Relaxed point defects in MgAl6Si4C9 (P21/c)

Each is one defect in a periodic cell, named by the atoms that it adds and removes. Nearby atoms may have rearranged, and its site needn't be the most stable one. Unless it was free, the lattice is the bulk crystal's, which may come from another functional.

C in place of one Mg atom (Al48C73Mg7Si32, charge -3, atomic moments summing to 0.5 μB), loosely relaxed in r2SCAN:
160
Lattice="0.423 6.4865 -5.552 0.423 -6.4865 -5.552 -24.3228 0 0.0163" pbc="T T T"
Al -19.604 -0.708 -10.343
C -16.714 -0.904 -10.043
Si -14.824 -0.885 -9.939
C -11.396 -0.805 -9.728
Al -7.984 -0.789 -9.413
C -5.914 -0.775 -9.23
Si -3.927 -0.846 -9.129
C -0.937 -1.025 -8.978
Al -3.204 2.418 -9.003
C -1.134 2.581 -8.873
Al -10.448 -2.471 -8.707
Al -10.564 0.832 -8.73
Si -21.398 2.477 -8.718
C -8.528 -2.543 -8.637
Al -21.707 -0.646 -8.597
C -19.456 2.387 -8.57
C -8.681 0.861 -8.529
Al -5.946 -2.534 -8.394
C -19.319 -0.733 -8.421
Si -17.439 -0.855 -8.341
C -3.789 0.741 -8.255
Si -5.631 0.856 -8.326
Al -17.108 2.536 -8.272
C -3.57 -2.364 -8.087
C -14.389 -0.857 -8.132
Al -0.835 0.748 -8.114
Si -1.62 -2.398 -8.007
C -14.545 2.542 -8.021
Al -12.498 -0.829 -7.932
Al -12.615 2.469 -7.948
C -21.989 -2.479 -7.779
C -23.239 0.622 -7.773
C -21.84 1.062 -7.659
Al -19.802 -2.433 -7.627
Al -19.709 4.048 -7.562
Si -19.141 0.863 -7.526
C -17.165 0.77 -7.436
C -16.926 -2.271 -7.263
C -16.961 4.206 -7.263
Si -15.034 -2.308 -7.156
Al -15.084 0.789 -7.241
Si -15.054 4.136 -7.181
Mg 0.41 -4.133 -6.89
C -11.605 -2.436 -6.947
C -11.68 0.807 -6.934
Mg -23.761 2.599 -6.901
C -11.585 4.055 -6.946
Mg -23.783 -1.118 -6.795
Al -8.204 -2.531 -6.677
Si -8.24 0.882 -6.719
C -6.362 0.91 -6.622
Al -8.214 3.975 -6.637
C -6.115 3.947 -6.457
C -6.113 -2.538 -6.438
Al -3.373 0.701 -6.384
Si -4.185 4.086 -6.379
Si -4.179 -2.415 -6.332
C -1.059 -2.438 -6.177
C -1.006 4.115 -6.181
C -1.315 0.684 -6.058
Al -10.779 -4.086 -5.953
Al -10.635 -0.788 -5.931
C -8.696 -0.75 -5.858
Al -10.774 2.402 -5.938
Al -10.642 5.707 -5.923
C -8.708 5.746 -5.853
Si -21.765 -5.542 -5.841
C -19.818 -5.513 -5.793
C -8.89 -4.15 -5.759
Al -21.64 -2.473 -5.795
Si -21.609 0.953 -5.832
Al -21.665 4.008 -5.8
C -19.56 -2.455 -5.651
C -19.677 0.965 -5.742
C -8.887 2.342 -5.741
Si -17.651 -2.329 -5.572
Al -6.411 -0.766 -5.647
Si -5.809 2.313 -5.571
C -19.57 4.021 -5.611
Al -6.307 5.715 -5.622
Al -17.029 -5.716 -5.47
Si -5.816 -4.163 -5.529
C -3.911 -4.036 -5.45
Al -17.227 0.775 -5.484
C -3.895 2.454 -5.51
Si -17.656 4.166 -5.542
C -14.605 4.148 -5.368
C -14.799 -5.738 -5.253
Al -1.795 -4.069 -5.266
C -14.604 -2.331 -5.35
C -3.685 -0.968 -5.315
C -14.778 0.74 -5.258
Al -1.802 2.479 -5.308
C -3.732 5.523 -5.321
Al -12.848 -5.701 -5.174
Al -12.709 -2.397 -5.156
Si -1.768 -0.941 -5.205
Al -12.838 0.778 -5.185
Al -12.712 4.088 -5.171
Si -1.778 5.575 -5.198
C -22.13 -0.67 -5.019
C -22.15 5.766 -5.03
C -22.403 -4.037 -4.92
C -22.472 2.385 -4.924
Si -19.285 -4.084 -4.776
Al -19.934 -0.725 -4.788
C -17.361 -3.954 -4.677
Si -19.28 2.422 -4.69
C -17.361 2.547 -4.634
C -17.171 -0.905 -4.484
Al -15.258 2.506 -4.486
Al -15.27 -3.953 -4.428
Si -15.266 -0.859 -4.399
C -11.903 -4.052 -4.164
C -11.794 -0.809 -4.169
Mg 0.241 0.784 -4.236
C -11.917 2.433 -4.163
Mg 0.281 4.084 -4.154
Mg 0.27 -2.622 -4.096
Si -8.452 -4.163 -3.949
C -6.575 -4.212 -3.85
Al -8.434 -0.767 -3.868
Si -8.43 2.352 -3.931
C -6.524 2.284 -3.849
C -6.33 -0.774 -3.685
Si -4.402 -0.906 -3.614
Al -3.759 2.454 -3.549
C -1.208 -0.904 -3.4
C -1.538 2.468 -3.314
Al -10.983 0.843 -3.169
Al -10.85 -2.467 -3.148
C -8.916 -2.541 -3.075
Si -21.974 2.376 -3.093
Al -21.932 -0.685 -3.022
C -9.086 0.873 -2.974
C -20.043 2.335 -3.013
Al -6.585 -2.541 -2.864
Si -17.874 -0.841 -2.77
C -19.795 -0.702 -2.833
Si -6.04 0.849 -2.783
C -4.136 0.716 -2.724
Al -17.22 2.536 -2.681
C -14.823 -0.875 -2.588
Al -2.048 0.69 -2.555
C -3.919 -2.319 -2.532
C -15.01 2.543 -2.481
Si -1.993 -2.339 -2.438
Al -12.922 -0.841 -2.389
Al -13.061 2.469 -2.407
C -22.401 -2.457 -2.241
C -22.73 0.924 -2.131
C -17.592 0.783 -1.876
Si -19.525 0.921 -1.941
Al -15.455 0.755 -1.688
C -12.131 0.813 -1.388
Mg 0.079 -0.705 -1.286
Si -8.647 0.867 -1.159
C -6.745 0.906 -1.07
Al -3.945 0.715 -0.757
C -1.783 0.679 -0.59

C in place of one Al atom (Al47C73Mg8Si32, charge +1), loosely relaxed in r2SCAN:
160
Lattice="0.423 6.4865 -5.552 0.423 -6.4865 -5.552 -24.3228 0 0.0163" pbc="T T T"
C -16.684 -0.939 -10.023
Si -14.8 -0.906 -9.926
C -11.345 -0.809 -9.709
Mg 0.576 0.895 -9.679
Al -8.019 -0.732 -9.398
C -5.883 -0.742 -9.214
Si -3.966 -0.878 -9.14
C -0.79 -0.864 -8.947
C -1.044 2.521 -8.854
Al -10.415 -2.473 -8.692
Al -10.554 0.844 -8.708
C -8.455 -2.52 -8.61
Al -21.459 -0.822 -8.63
Si -21.523 2.3 -8.596
C -8.651 0.899 -8.502
C -19.636 2.328 -8.547
Al -6.24 -2.489 -8.395
Si -17.44 -0.868 -8.351
C -19.391 -0.733 -8.442
Si -5.607 0.877 -8.322
C -3.679 0.747 -8.24
Al -16.81 2.498 -8.234
C -3.448 -2.288 -8.066
C -14.37 -0.903 -8.121
Si -1.541 -2.335 -7.988
Al -1.623 0.735 -8.044
C -14.567 2.511 -8.029
Al -12.473 -0.849 -7.921
Al -12.614 2.464 -7.944
C -22.083 -2.499 -7.779
C -22.293 0.828 -7.744
Al -19.556 -2.5 -7.58
Si -19.096 0.882 -7.508
C -22.003 3.99 -7.47
Al -19.741 3.978 -7.458
C -17.177 0.741 -7.426
C -16.997 -2.318 -7.265
C -16.897 4.177 -7.261
Si -15.049 -2.345 -7.157
Al -15.018 0.729 -7.239
Si -15.012 4.144 -7.163
Mg 0.472 -4.011 -6.982
Mg 0.399 2.412 -6.953
C -11.559 -2.437 -6.932
Mg -23.753 -0.797 -6.94
C -11.671 0.805 -6.923
C -11.554 4.049 -6.937
Si -8.209 0.907 -6.703
Al -8.231 -2.507 -6.621
C -6.282 0.936 -6.6
Al -8.229 3.982 -6.622
C -6.092 -2.491 -6.44
Si -4.174 -2.354 -6.366
C -6.096 3.995 -6.44
Si -4.177 4.13 -6.365
Al -3.647 0.742 -6.276
C -0.999 -2.354 -6.169
C -1.02 4.125 -6.165
C -1.256 -5.759 -6.077
C -1.22 0.739 -6.066
Si -21.738 -5.614 -5.967
Al -10.767 -4.088 -5.931
Al -10.623 -0.775 -5.915
Si -21.694 0.946 -5.947
Al -10.765 2.394 -5.933
C -22.123 4.004 -5.932
Al -10.624 5.715 -5.918
C -19.862 -5.565 -5.787
Al -21.669 -2.496 -5.815
C -8.663 -0.718 -5.834
C -19.812 0.948 -5.799
C -8.665 5.769 -5.835
C -8.865 -4.135 -5.726
C -8.863 2.351 -5.727
C -19.607 -2.501 -5.615
Al -6.456 -0.747 -5.619
C -19.385 3.987 -5.606
Al -6.443 5.742 -5.62
Al -17.015 -5.756 -5.457
Si -5.815 -4.111 -5.545
C -3.89 -3.98 -5.469
Si -17.665 -2.377 -5.527
Al -17.022 0.734 -5.464
Si -5.819 2.38 -5.54
C -3.894 2.508 -5.464
Si -17.568 4.106 -5.537
C -14.606 -2.358 -5.357
C -14.571 4.13 -5.356
C -14.779 -5.767 -5.251
Al -1.832 -3.976 -5.301
C -3.658 -0.939 -5.291
C -14.782 0.706 -5.254
Al -1.824 2.506 -5.28
C -3.674 5.546 -5.29
Al -12.825 -5.713 -5.169
Al -12.698 -2.4 -5.153
Si -1.756 -0.885 -5.217
Al -12.829 0.766 -5.168
C -22.327 2.693 -5.15
Al -12.68 4.085 -5.15
C -22.173 5.407 -5.205
Si -1.768 5.594 -5.21
C -22.238 -0.669 -4.972
C -22.512 -4.155 -4.879
Al -19.94 5.64 -4.885
Al -19.915 -0.727 -4.789
Si -19.335 -4.132 -4.709
Si -19.268 2.399 -4.746
C -17.405 -4.008 -4.642
C -17.323 2.464 -4.632
Al -15.234 -3.989 -4.461
C -17.181 -0.942 -4.473
Al -15.231 2.494 -4.466
Si -15.253 -0.908 -4.378
Mg 0.263 -2.462 -4.226
C -11.769 -0.812 -4.161
Mg 0.297 4.067 -4.178
C -11.888 -4.052 -4.149
Mg 0.233 0.731 -4.141
C -11.886 2.433 -4.145
Si -8.421 -4.143 -3.927
Si -8.422 2.342 -3.927
C -6.499 -4.17 -3.827
Al -8.441 -0.732 -3.843
C -6.502 2.317 -3.825
C -6.304 -0.741 -3.664
Si -4.386 -0.875 -3.59
Al -3.815 -3.973 -3.505
Al -3.808 2.519 -3.503
C -1.213 -0.885 -3.385
C -1.459 2.527 -3.305
Al -10.979 0.848 -3.156
Al -10.836 -2.473 -3.145
C -8.876 -2.52 -3.06
Si -21.915 2.473 -3.147
Al -21.883 -0.707 -2.97
C -9.077 0.897 -2.951
C -20.031 2.305 -3.039
Al -6.655 -2.489 -2.844
C -19.819 -0.766 -2.821
Si -6.027 0.878 -2.768
Si -17.874 -0.896 -2.75
C -4.1 0.749 -2.693
Al -17.217 2.475 -2.69
C -14.785 -0.892 -2.586
C -3.883 -2.292 -2.518
Al -2.034 0.753 -2.508
C -15.004 2.517 -2.467
Si -1.98 -2.345 -2.428
Al -12.891 -0.845 -2.378
Al -13.046 2.47 -2.388
C -22.728 0.953 -2.229
C -17.61 0.739 -1.861
Si -19.53 0.877 -1.945
Al -15.441 0.725 -1.685
Mg 0.048 -0.768 -1.403
C -12.096 0.807 -1.372
Si -8.633 0.906 -1.151
C -6.712 0.937 -1.051
Al -4.025 0.736 -0.728

Mg in place of one C atom (Al48C71Mg9Si32, charge +2), loosely relaxed in r2SCAN:
160
Lattice="0.423 6.4865 -5.552 0.423 -6.4865 -5.552 -24.3228 0 0.0163" pbc="T T T"
Al -19.498 -0.716 -10.363
C -16.802 -0.912 -10.034
Si -14.883 -0.876 -9.932
C -11.406 -0.807 -9.705
Mg 0.736 0.779 -9.708
Al -7.838 -0.808 -9.522
C -5.847 -0.759 -9.174
Si -3.888 -0.849 -9.075
C -0.83 -0.899 -8.91
Al -10.639 -2.569 -8.792
C -1.065 2.514 -8.805
Al -10.7 0.895 -8.744
Si -21.541 2.353 -8.657
Al -21.476 -0.726 -8.577
C -19.638 2.309 -8.581
C -8.627 -2.455 -8.513
C -19.416 -0.73 -8.399
C -8.714 0.774 -8.408
Al -5.752 -2.534 -8.322
Si -17.494 -0.855 -8.321
Si -5.569 0.871 -8.257
C -3.661 0.746 -8.177
Al -16.871 2.518 -8.247
C -14.416 -0.87 -8.132
C -3.526 -2.332 -8.023
Al -1.539 0.731 -8.004
C -14.659 2.546 -8.038
Si -1.536 -2.352 -7.939
Al -12.722 2.474 -7.929
C -22.051 -2.508 -7.785
Al -12.513 -0.826 -7.837
C -22.309 0.887 -7.7
Al -19.72 -2.496 -7.589
Al -9.349 -0.896 -7.559
Al -19.72 3.99 -7.592
Si -19.131 0.897 -7.505
C -17.215 0.767 -7.429
C -17.007 -2.284 -7.256
C -17.011 4.205 -7.268
Si -15.091 -2.31 -7.165
Al -15.094 0.754 -7.248
Si -15.095 4.173 -7.178
C -11.625 4.069 -6.972
Mg 0.528 -4.009 -6.939
C -11.628 -2.473 -6.947
Mg -23.722 -0.816 -6.896
C -11.756 0.869 -6.922
Mg -23.79 2.478 -6.917
Si -8.148 0.991 -6.56
Al -8.212 4.006 -6.584
Al -8.045 -2.681 -6.508
C -6.282 0.943 -6.545
C -6.054 -2.536 -6.38
C -6.076 3.967 -6.403
Si -4.123 -2.397 -6.252
Si -4.134 4.067 -6.334
Al -3.477 0.731 -6.214
C -1.019 -2.364 -6.136
C -1.002 4.127 -6.127
C -1.296 -5.779 -6.037
Al -10.798 -4.097 -5.97
C -1.283 0.711 -6.025
Al -10.816 2.425 -5.976
Si -21.755 -5.576 -5.88
Si -21.754 0.912 -5.883
Al -10.706 5.712 -5.929
C -19.851 -5.523 -5.803
Al -21.686 -2.498 -5.799
C -8.628 -0.755 -5.798
C -19.848 0.966 -5.802
Al -21.683 3.992 -5.798
C -8.763 5.733 -5.842
C -8.897 -4.215 -5.676
C -8.904 2.398 -5.656
C -19.625 -2.483 -5.625
Al -6.341 -0.757 -5.574
C -19.624 4.006 -5.628
Si -17.703 4.143 -5.55
Al -6.045 5.743 -5.59
Al -17.082 -5.723 -5.474
Si -5.78 -4.177 -5.482
Si -17.704 -2.346 -5.546
Al -17.103 0.771 -5.472
Si -5.787 2.37 -5.471
C -3.874 -4.022 -5.398
C -14.621 -2.323 -5.357
Mg -10.821 -0.744 -5.356
C -3.875 2.481 -5.405
C -14.666 4.169 -5.375
C -14.858 -5.746 -5.265
C -14.867 0.763 -5.259
C -3.719 5.54 -5.268
Al -12.909 -5.731 -5.175
Al -1.749 -3.989 -5.235
C -3.675 -0.951 -5.232
Si -1.739 -0.913 -5.156
Al -1.75 2.503 -5.246
Al -12.777 4.135 -5.2
Si -1.746 5.571 -5.175
Al -12.726 -2.561 -5.134
Al -12.929 0.967 -5.139
C -22.254 -0.714 -5.011
C -22.263 5.773 -5.009
C -22.522 -4.112 -4.923
C -22.519 2.374 -4.922
Al -19.941 -0.718 -4.816
Si -19.339 -4.108 -4.731
C -17.421 -3.97 -4.655
Si -19.343 2.384 -4.728
C -17.43 2.523 -4.649
Al -15.307 -3.96 -4.473
C -17.211 -0.913 -4.489
Al -15.328 2.547 -4.476
Si -15.289 -0.867 -4.4
C -11.981 -4.178 -4.179
C -12.005 2.546 -4.201
Mg -23.929 -2.428 -4.119
Mg -24.001 0.765 -4.147
Mg -23.932 4.065 -4.13
Si -8.445 -4.209 -3.884
C -6.54 -4.23 -3.787
Al -8.427 -0.778 -3.789
C -6.551 2.324 -3.768
Si -8.46 2.394 -3.844
C -6.317 -0.761 -3.615
Si -4.378 -0.887 -3.523
Al -3.648 2.466 -3.456
Al -3.667 -3.996 -3.442
C -1.192 -0.897 -3.355
C -1.514 2.514 -3.253
Al -10.903 -2.606 -3.173
Al -11.101 0.997 -3.151
Si -21.966 2.353 -3.104
C -8.903 -2.599 -3.022
Al -21.897 -0.726 -3.023
C -20.062 2.311 -3.026
C -19.838 -0.729 -2.853
C -9.146 0.89 -2.941
Al -6.614 -2.538 -2.806
Si -17.918 -0.854 -2.78
Si -6.022 0.874 -2.721
Al -17.296 2.519 -2.688
C -14.827 -0.87 -2.608
C -4.103 0.737 -2.646
C -3.868 -2.312 -2.475
Al -12.91 -0.811 -2.456
Al -1.96 0.71 -2.473
C -15.093 2.544 -2.483
Si -1.942 -2.339 -2.39
Al -13.166 2.487 -2.36
C -22.465 -2.509 -2.232
C -22.731 0.889 -2.147
Si -19.553 0.895 -1.954
C -17.636 0.763 -1.879
Al -15.513 0.75 -1.702
C -12.169 0.825 -1.381
Mg -24.14 -0.813 -1.349
Si -8.662 0.819 -1.111
C -6.745 0.912 -1.02
Al -3.871 0.742 -0.694

Mg in place of one C atom (Al48C71Mg9Si32, charge +4), relaxed in r2SCAN:
160
Lattice="0.423 6.4865 -5.552 0.423 -6.4865 -5.552 -24.3228 0 0.0163" pbc="T T T"
Al -18.863 -0.519 -10.371
C -16.818 -0.912 -10.05
Si -14.79 -0.898 -9.937
C -11.354 -0.809 -9.711
Mg 0.635 0.808 -9.724
Al -8.011 -0.737 -9.399
C -5.875 -0.756 -9.23
Si -3.961 -0.896 -9.15
C -0.786 -0.894 -8.921
C -1.034 2.489 -8.86
Al -10.391 -2.474 -8.69
Al -10.54 0.842 -8.702
Si -21.53 2.33 -8.663
C -8.438 -2.528 -8.609
Al -21.473 -0.686 -8.608
C -19.337 -0.767 -8.466
C -8.644 0.89 -8.5
C -19.599 2.328 -8.54
Al -6.249 -2.485 -8.39
Si -17.394 -0.892 -8.251
Si -5.608 0.859 -8.333
C -3.691 0.733 -8.247
Al -16.783 2.489 -8.242
C -3.463 -2.308 -8.063
C -14.382 -0.898 -8.145
Al -1.691 0.683 -8.09
Si -1.58 -2.379 -7.974
C -14.563 2.527 -8.018
Al -12.458 -0.852 -7.933
Al -12.588 2.475 -7.933
C -21.92 -2.514 -7.799
C -22.281 0.885 -7.698
Al -19.708 -2.489 -7.537
Si -19.06 0.892 -7.525
Al -19.859 4.021 -7.537
C -17.15 0.743 -7.414
Al -14.95 0.745 -7.254
C -16.946 4.168 -7.26
C -16.927 -2.324 -7.235
Si -15.009 4.142 -7.153
Si -15.001 -2.331 -7.137
Mg 0.227 2.08 -7.067
Mg 0.413 -4.049 -6.862
C -11.56 -2.439 -6.937
Mg 0.518 -0.812 -6.909
C -11.682 0.803 -6.923
C -11.556 4.046 -6.931
Si -8.198 0.893 -6.702
Al -8.217 -2.516 -6.612
C -6.271 0.917 -6.606
Al -8.227 3.973 -6.622
C -6.095 -2.504 -6.44
Si -4.184 -2.366 -6.359
C -6.083 3.991 -6.45
Si -4.167 4.127 -6.371
Al -3.665 0.73 -6.28
C -0.999 -2.369 -6.156
C -0.8 4.123 -6.187
C -1.274 -5.743 -6.096
C -1.243 0.723 -6.09
Al -22.849 4.076 -6.082
Si -21.727 -5.644 -5.851
Al -10.75 -4.096 -5.925
Al -10.601 -0.777 -5.921
Si -21.764 0.941 -5.889
Al -10.746 2.395 -5.926
Al -10.609 5.712 -5.912
C -19.824 -5.454 -5.808
Al -21.688 -2.522 -5.794
C -8.655 -0.726 -5.834
C -19.836 0.968 -5.833
C -8.662 5.761 -5.836
C -8.858 -4.145 -5.724
C -8.845 2.341 -5.723
C -19.562 -2.455 -5.6
Al -6.437 -0.76 -5.616
Si -5.822 2.373 -5.576
Si -17.563 4.066 -5.558
Al -6.464 5.73 -5.628
Al -16.888 -5.675 -5.483
Si -5.813 -4.123 -5.546
C -3.894 -3.991 -5.462
Si -17.637 -2.348 -5.522
Al -16.86 0.705 -5.477
C -3.874 2.506 -5.473
C -14.557 -2.344 -5.352
Al -1.853 -3.979 -5.276
C -3.662 -0.95 -5.289
C -14.768 0.71 -5.251
C -14.594 4.143 -5.349
C -3.612 5.513 -5.288
C -14.794 -5.759 -5.247
Al -12.805 -5.714 -5.154
Si -1.765 -0.89 -5.22
Al -12.792 0.756 -5.161
Al -1.827 2.508 -5.246
Al -12.667 4.093 -5.153
Si -1.712 5.587 -5.201
Al -12.654 -2.398 -5.147
C -22.179 -0.703 -5.01
C -22.282 5.7 -5.036
C -22.484 -4.151 -4.921
C -22.517 2.404 -4.921
Al -20.021 -0.739 -4.788
Si -19.285 -4.06 -4.699
Mg -20.874 3.902 -4.658
C -17.359 -3.978 -4.638
Si -19.089 2.026 -4.61
C -17.331 2.466 -4.63
C -17.134 -0.93 -4.462
Al -15.187 -3.951 -4.443
Si -15.214 -0.925 -4.358
Al -15.114 2.496 -4.446
Mg 0.298 -2.479 -4.174
C -11.761 -0.81 -4.157
Mg 0.195 0.828 -4.192
C -11.892 -4.058 -4.146
C -11.899 2.431 -4.149
Si -8.413 -4.154 -3.927
Si -8.403 2.339 -3.926
Mg 0.231 3.986 -3.864
C -6.489 -4.18 -3.826
Al -8.433 -0.74 -3.846
C -6.449 2.314 -3.823
C -6.296 -0.763 -3.662
Si -4.375 -0.89 -3.583
Al -3.85 -3.972 -3.496
Al -4.081 2.528 -3.525
C -1.211 -0.851 -3.404
C -1.38 2.529 -3.285
Al -10.956 0.845 -3.155
Al -10.815 -2.477 -3.139
C -8.869 -2.529 -3.059
Si -22.019 2.292 -3.058
C -20.048 2.337 -3.088
Al -21.949 -0.719 -3.014
C -9.056 0.896 -2.952
Al -6.675 -2.501 -2.849
Si -17.871 -0.876 -2.764
C -19.801 -0.714 -2.804
Si -6.041 0.842 -2.758
C -4.118 0.746 -2.69
C -14.774 -0.908 -2.569
Al -2.119 0.813 -2.571
Al -17.105 2.494 -2.644
Si -1.923 -2.353 -2.453
C -3.825 -2.292 -2.496
C -14.982 2.521 -2.463
Al -12.865 -0.853 -2.374
Al -13.003 2.47 -2.374
C -22.37 -2.522 -2.253
C -22.72 0.874 -2.117
C -17.58 0.758 -1.872
Si -19.487 0.915 -1.936
Al -15.372 0.718 -1.695
Mg -0.108 -0.415 -1.528
C -12.105 0.807 -1.369
Si -8.626 0.901 -1.149
C -6.71 0.924 -1.047
Al -4.01 0.723 -0.718

Mg in place of one C atom (Al48C71Mg9Si32, charge -2), loosely relaxed in r2SCAN:
160
Lattice="0.423 6.4865 -5.552 0.423 -6.4865 -5.552 -24.3228 0 0.0163" pbc="T T T"
Al -19.447 -0.733 -10.369
C -16.798 -0.928 -10.048
Si -14.868 -0.91 -9.939
C -11.379 -0.8 -9.749
Mg 0.73 0.779 -9.721
Al -8.07 -0.726 -9.413
C -5.871 -0.75 -9.218
Si -3.951 -0.887 -9.137
C -0.753 -0.885 -8.934
Al -10.473 -2.451 -8.766
Al -10.615 0.841 -8.774
C -1.051 2.519 -8.844
Si -21.526 2.344 -8.664
C -8.464 -2.52 -8.62
Al -21.454 -0.745 -8.589
C -19.63 2.29 -8.583
C -8.681 0.906 -8.507
Al -6.277 -2.498 -8.415
C -19.394 -0.742 -8.403
Si -17.46 -0.868 -8.32
Si -5.586 0.873 -8.326
C -3.66 0.74 -8.238
Al -16.774 2.486 -8.24
C -3.419 -2.293 -8.061
C -14.444 -0.902 -8.144
Al -1.564 0.73 -8.057
Si -1.512 -2.338 -7.975
Al -12.54 -0.837 -8.008
C -14.635 2.522 -8.028
Al -12.675 2.446 -7.919
C -22.026 -2.523 -7.796
C -22.288 0.877 -7.709
Al -19.654 -2.516 -7.59
Al -19.66 3.972 -7.594
Si -19.097 0.885 -7.5
C -17.195 0.747 -7.423
C -17.005 -2.316 -7.266
C -16.994 4.171 -7.265
Al -15.005 0.734 -7.222
Si -15.048 4.162 -7.157
C -11.594 -2.421 -7.054
Si -15.071 -2.341 -7.141
C -11.746 0.824 -7.06
Mg 0.52 -4.026 -6.945
Mg -23.726 -0.807 -6.927
Mg 0.516 2.458 -6.948
C -11.631 3.947 -6.824
Si -8.209 0.911 -6.705
Al -8.243 -2.506 -6.623
C -6.279 0.953 -6.616
Al -8.263 3.975 -6.612
C -6.065 -2.515 -6.46
Si -4.154 -2.375 -6.37
C -6.072 3.995 -6.417
Al -10.659 -0.751 -6.298
Al -3.526 0.735 -6.272
Si -4.155 4.128 -6.345
C -0.972 -2.363 -6.159
C -0.971 4.121 -6.159
C -1.257 -5.768 -6.066
C -1.261 0.717 -6.071
Al -10.734 5.715 -6.006
Si -21.736 -5.592 -5.888
Al -10.86 -3.967 -5.858
Si -21.737 0.897 -5.889
C -19.837 -5.536 -5.807
Al -21.664 -2.505 -5.813
C -8.623 -0.718 -5.836
C -19.842 0.95 -5.807
Al -10.87 2.273 -5.848
Al -21.665 3.982 -5.814
C -8.707 5.772 -5.844
C -8.908 -4.115 -5.729
Al -6.402 -0.755 -5.676
C -8.909 2.335 -5.731
C -19.599 -2.502 -5.623
C -19.605 3.98 -5.629
Al -6.485 5.741 -5.619
Al -16.996 -5.729 -5.472
Si -5.794 -4.129 -5.55
C -3.867 -3.994 -5.462
Si -17.659 -2.371 -5.537
Al -16.967 0.749 -5.463
Si -5.792 2.368 -5.535
C -3.867 2.497 -5.455
Si -17.67 4.107 -5.547
C -14.597 -2.373 -5.371
C -14.632 4.141 -5.353
Al -1.772 -3.98 -5.277
C -3.646 -0.955 -5.288
C -14.822 0.729 -5.257
Al -1.772 2.503 -5.28
C -3.63 5.534 -5.277
C -14.835 -5.769 -5.243
Si -1.731 -0.908 -5.202
Al -12.714 4.074 -5.153
Si -1.724 5.576 -5.194
Al -12.855 -5.67 -5.141
Al -12.63 -2.181 -5.008
C -22.237 -0.726 -5.021
Al -12.753 0.551 -5.002
C -22.238 5.76 -5.021
C -22.499 -4.124 -4.934
C -22.5 2.363 -4.934
Al -19.878 -0.731 -4.817
Si -19.308 -4.13 -4.724
Si -19.308 2.353 -4.726
C -17.404 -3.995 -4.645
C -17.406 2.491 -4.648
Al -15.223 -3.971 -4.47
C -17.18 -0.935 -4.484
Al -15.211 2.496 -4.473
Si -15.212 -0.908 -4.381
Mg -23.939 -2.439 -4.15
Mg 0.306 0.779 -4.172
C -11.962 -4.084 -4.128
C -11.963 2.508 -4.116
Mg -23.936 4.044 -4.149
Mg -10.556 -0.761 -3.997
Si -8.427 -4.135 -3.934
Si -8.448 2.333 -3.937
C -6.496 -4.189 -3.842
Al -8.199 -0.708 -3.814
C -6.512 2.295 -3.833
C -6.244 -0.763 -3.671
Si -4.346 -0.882 -3.58
Al -3.735 -3.983 -3.495
Al -3.715 2.51 -3.491
C -1.193 -0.885 -3.384
C -1.468 2.519 -3.293
Si -21.947 2.342 -3.112
C -8.855 -2.509 -3.048
Al -21.877 -0.743 -3.036
C -9.113 0.885 -2.957
C -20.051 2.289 -3.031
Al -10.923 -2.786 -2.926
C -19.809 -0.743 -2.852
Al -11.1 1.172 -2.901
Al -6.621 -2.539 -2.815
Si -17.866 -0.871 -2.772
Si -5.99 0.889 -2.753
C -4.078 0.746 -2.679
Al -17.199 2.487 -2.694
C -14.798 -0.901 -2.564
Al -12.802 -0.833 -2.594
C -3.858 -2.298 -2.502
Al -1.977 0.735 -2.499
C -15.065 2.525 -2.479
Si -1.942 -2.344 -2.419
Al -13.116 2.557 -2.35
C -22.453 -2.52 -2.246
C -22.711 0.875 -2.157
Si -19.517 0.883 -1.951
C -17.61 0.748 -1.873
Al -15.412 0.722 -1.685
Mg -24.149 -0.811 -1.371
C -12.196 0.932 -1.249
Si -8.668 0.918 -1.146
C -6.728 0.929 -1.056
Al -3.927 0.729 -0.709
